Relaxed structures from a DFT study of cyclo[CCCCHCHCH] adsorbed on Ir(111)

They can include metastable forms and reference structures, such as a clean host or a free molecule. Learned potentials proposed many of the starting structures, and made any amorphous part.

A slab (C6H3Ir96), relaxed in rev-vdW-DF2 with the first 64 atoms held:
105
Lattice="10.9144 0 0 -5.4572 9.4522 0 0 0 30" pbc="T T F"
Ir 1.364 0.788 6
Ir 4.093 0.788 6
Ir 6.822 0.788 6
Ir 9.55 0.788 6
Ir 0 3.151 6
Ir 2.729 3.151 6
Ir 5.457 3.151 6
Ir 8.186 3.151 6
Ir -1.364 5.514 6
Ir 1.364 5.514 6
Ir 4.093 5.514 6
Ir 6.822 5.514 6
Ir -2.729 7.877 6
Ir 0 7.877 6
Ir 2.729 7.877 6
Ir 5.457 7.877 6
Ir 0 0 8.228
Ir 2.729 0 8.228
Ir 5.457 0 8.228
Ir 8.186 0 8.228
Ir -1.364 2.363 8.228
Ir 1.364 2.363 8.228
Ir 4.093 2.363 8.228
Ir 6.822 2.363 8.228
Ir -2.729 4.726 8.228
Ir 0 4.726 8.228
Ir 2.729 4.726 8.228
Ir 5.457 4.726 8.228
Ir -4.093 7.089 8.228
Ir -1.364 7.089 8.228
Ir 1.364 7.089 8.228
Ir 4.093 7.089 8.228
Ir 0 1.575 10.456
Ir 2.729 1.575 10.456
Ir 5.457 1.575 10.456
Ir 8.186 1.575 10.456
Ir -1.364 3.938 10.456
Ir 1.364 3.938 10.456
Ir 4.093 3.938 10.456
Ir 6.822 3.938 10.456
Ir -2.729 6.301 10.456
Ir 0 6.301 10.456
Ir 2.729 6.301 10.456
Ir 5.457 6.301 10.456
Ir -4.093 8.665 10.456
Ir -1.364 8.665 10.456
Ir 1.364 8.665 10.456
Ir 4.093 8.665 10.456
Ir 1.364 0.788 12.684
Ir 4.093 0.788 12.684
Ir 6.822 0.788 12.684
Ir 9.55 0.788 12.684
Ir 0 3.151 12.684
Ir 2.729 3.151 12.684
Ir 5.457 3.151 12.684
Ir 8.186 3.151 12.684
Ir -1.364 5.514 12.684
Ir 1.364 5.514 12.684
Ir 4.093 5.514 12.684
Ir 6.822 5.514 12.684
Ir -2.729 7.877 12.684
Ir 0 7.877 12.684
Ir 2.729 7.877 12.684
Ir 5.457 7.877 12.684
Ir 2.735 0.004 14.902
Ir 5.45 0.001 14.899
Ir 8.182 -0.001 14.897
Ir -1.364 2.366 14.898
Ir 1.373 2.37 14.895
Ir 4.1 2.387 14.919
Ir 6.811 2.353 14.873
Ir -2.723 4.736 14.906
Ir 0.001 4.731 14.91
Ir 2.748 4.722 14.917
Ir 5.463 4.716 14.884
Ir -4.081 7.081 14.916
Ir -1.381 7.078 14.913
Ir 1.361 7.081 14.908
Ir 4.096 7.079 14.901
Ir -5.452 9.45 14.898
Ir 0.004 1.575 17.078
Ir 2.738 1.585 17.086
Ir 5.464 1.554 17.081
Ir 8.186 1.566 17.074
Ir -1.321 3.925 17.087
Ir 1.372 3.933 17.093
Ir 6.895 3.88 17.078
Ir -0.01 6.307 17.093
Ir 2.698 6.318 17.075
Ir 5.463 6.347 17.069
Ir -4.084 8.718 17.083
Ir -1.361 8.666 17.083
Ir 1.37 8.668 17.081
Ir 4.094 8.672 17.068
Ir 4.055 3.921 17.293
Ir -2.695 6.336 17.315
C 6.188 4.989 18.574
C 4.862 4.728 19.013
C 7.038 6.051 18.991
C 4.526 5.338 20.232
C 6.664 6.64 20.22
H 3.542 5.212 20.686
H -3.666 7.444 20.671
C 5.466 6.215 20.825
H 5.182 6.691 21.768

A slab (C6H3Ir96), relaxed in rev-vdW-DF2 with the first 64 atoms held:
105
Lattice="10.9144 0 0 -5.4572 9.4522 0 0 0 30" pbc="T T F"
Ir 1.364 0.788 6
Ir 4.093 0.788 6
Ir 6.822 0.788 6
Ir 9.55 0.788 6
Ir 0 3.151 6
Ir 2.729 3.151 6
Ir 5.457 3.151 6
Ir 8.186 3.151 6
Ir -1.364 5.514 6
Ir 1.364 5.514 6
Ir 4.093 5.514 6
Ir 6.822 5.514 6
Ir -2.729 7.877 6
Ir 0 7.877 6
Ir 2.729 7.877 6
Ir 5.457 7.877 6
Ir 0 0 8.228
Ir 2.729 0 8.228
Ir 5.457 0 8.228
Ir 8.186 0 8.228
Ir -1.364 2.363 8.228
Ir 1.364 2.363 8.228
Ir 4.093 2.363 8.228
Ir 6.822 2.363 8.228
Ir -2.729 4.726 8.228
Ir 0 4.726 8.228
Ir 2.729 4.726 8.228
Ir 5.457 4.726 8.228
Ir -4.093 7.089 8.228
Ir -1.364 7.089 8.228
Ir 1.364 7.089 8.228
Ir 4.093 7.089 8.228
Ir 0 1.575 10.456
Ir 2.729 1.575 10.456
Ir 5.457 1.575 10.456
Ir 8.186 1.575 10.456
Ir -1.364 3.938 10.456
Ir 1.364 3.938 10.456
Ir 4.093 3.938 10.456
Ir 6.822 3.938 10.456
Ir -2.729 6.301 10.456
Ir 0 6.301 10.456
Ir 2.729 6.301 10.456
Ir 5.457 6.301 10.456
Ir -4.093 8.665 10.456
Ir -1.364 8.665 10.456
Ir 1.364 8.665 10.456
Ir 4.093 8.665 10.456
Ir 1.364 0.788 12.684
Ir 4.093 0.788 12.684
Ir 6.822 0.788 12.684
Ir 9.55 0.788 12.684
Ir 0 3.151 12.684
Ir 2.729 3.151 12.684
Ir 5.457 3.151 12.684
Ir 8.186 3.151 12.684
Ir -1.364 5.514 12.684
Ir 1.364 5.514 12.684
Ir 4.093 5.514 12.684
Ir 6.822 5.514 12.684
Ir -2.729 7.877 12.684
Ir 0 7.877 12.684
Ir 2.729 7.877 12.684
Ir 5.457 7.877 12.684
Ir -0.001 0.003 14.899
Ir 8.198 0.016 14.923
Ir -1.366 2.366 14.883
Ir 1.371 2.368 14.915
Ir 4.102 2.361 14.906
Ir 6.844 2.353 14.916
Ir 0.013 4.714 14.91
Ir 2.715 4.707 14.915
Ir 5.456 4.713 14.903
Ir 8.17 4.717 14.873
Ir -1.355 7.079 14.899
Ir 1.372 7.082 14.906
Ir 4.089 7.085 14.903
Ir 6.821 7.082 14.897
Ir -2.722 9.449 14.9
Ir 0.015 9.45 14.894
Ir 0.054 1.539 17.065
Ir 2.797 1.538 17.082
Ir 5.484 1.554 17.09
Ir 4.106 3.927 17.088
Ir 6.816 3.935 17.078
Ir -1.372 4.004 17.08
Ir -2.717 6.291 17.071
Ir 0.021 6.322 17.089
Ir 2.734 6.277 17.087
Ir 5.476 6.286 17.081
Ir -4.079 8.642 17.069
Ir -1.348 8.645 17.078
Ir 4.109 8.61 17.08
Ir 1.379 8.653 17.088
Ir 8.167 1.537 17.294
Ir 1.431 3.925 17.318
C -0.738 2.85 18.577
C 9.296 1.818 19.002
C 0.6 3.069 19.007
C 9.656 1.219 20.222
C 0.924 2.446 20.23
H 9.059 0.421 20.668
H 1.91 2.552 20.684
C -0.039 1.605 20.826
H 0.231 1.119 21.767

A slab (C6H3Ir96), relaxed in rev-vdW-DF2 with the first 64 atoms held:
105
Lattice="10.9144 0 0 -5.4572 9.4522 0 0 0 30" pbc="T T F"
Ir 1.364 0.788 6
Ir 4.093 0.788 6
Ir 6.822 0.788 6
Ir 9.55 0.788 6
Ir 0 3.151 6
Ir 2.729 3.151 6
Ir 5.457 3.151 6
Ir 8.186 3.151 6
Ir -1.364 5.514 6
Ir 1.364 5.514 6
Ir 4.093 5.514 6
Ir 6.822 5.514 6
Ir -2.729 7.877 6
Ir 0 7.877 6
Ir 2.729 7.877 6
Ir 5.457 7.877 6
Ir 0 0 8.228
Ir 2.729 0 8.228
Ir 5.457 0 8.228
Ir 8.186 0 8.228
Ir -1.364 2.363 8.228
Ir 1.364 2.363 8.228
Ir 4.093 2.363 8.228
Ir 6.822 2.363 8.228
Ir -2.729 4.726 8.228
Ir 0 4.726 8.228
Ir 2.729 4.726 8.228
Ir 5.457 4.726 8.228
Ir -4.093 7.089 8.228
Ir -1.364 7.089 8.228
Ir 1.364 7.089 8.228
Ir 4.093 7.089 8.228
Ir 0 1.575 10.456
Ir 2.729 1.575 10.456
Ir 5.457 1.575 10.456
Ir 8.186 1.575 10.456
Ir -1.364 3.938 10.456
Ir 1.364 3.938 10.456
Ir 4.093 3.938 10.456
Ir 6.822 3.938 10.456
Ir -2.729 6.301 10.456
Ir 0 6.301 10.456
Ir 2.729 6.301 10.456
Ir 5.457 6.301 10.456
Ir -4.093 8.665 10.456
Ir -1.364 8.665 10.456
Ir 1.364 8.665 10.456
Ir 4.093 8.665 10.456
Ir 1.364 0.788 12.684
Ir 4.093 0.788 12.684
Ir 6.822 0.788 12.684
Ir 9.55 0.788 12.684
Ir 0 3.151 12.684
Ir 2.729 3.151 12.684
Ir 5.457 3.151 12.684
Ir 8.186 3.151 12.684
Ir -1.364 5.514 12.684
Ir 1.364 5.514 12.684
Ir 4.093 5.514 12.684
Ir 6.822 5.514 12.684
Ir -2.729 7.877 12.684
Ir 0 7.877 12.684
Ir 2.729 7.877 12.684
Ir 5.457 7.877 12.684
Ir 4.066 7.101 14.844
Ir 8.191 -0.001 14.916
Ir -1.358 2.361 14.902
Ir 1.373 2.361 14.905
Ir 4.104 2.369 14.909
Ir 6.827 2.374 14.915
Ir -2.726 4.734 14.917
Ir 0.005 4.731 14.908
Ir 2.745 4.729 14.932
Ir 5.474 4.701 14.862
Ir -4.076 7.091 14.881
Ir -1.375 7.081 14.918
Ir 1.37 7.09 14.907
Ir -2.732 9.44 14.907
Ir 0.004 9.449 14.907
Ir 5.463 9.437 14.93
Ir 5.403 6.314 16.924
Ir 5.47 1.55 17.084
Ir 0.022 1.604 17.09
Ir 2.744 1.57 17.084
Ir 8.201 1.582 17.092
Ir -1.335 3.932 17.089
Ir 1.359 3.926 17.095
Ir 0.011 6.298 17.096
Ir -1.342 8.668 17.082
Ir 1.367 8.668 17.089
Ir 4.102 3.873 17.216
Ir 6.872 3.934 17.174
Ir -2.731 6.293 17.213
Ir 2.688 6.304 17.217
Ir -4.047 8.659 17.19
Ir 4.103 8.74 17.221
C 4.929 5.073 18.669
C 4.18 6.315 18.663
C 4.928 7.563 18.69
C 6.357 4.99 19.074
C 6.358 7.631 19.096
C 7.117 6.311 19.158
H 6.643 4.235 19.82
H -4.264 8.381 19.844
H -2.995 6.306 19.907
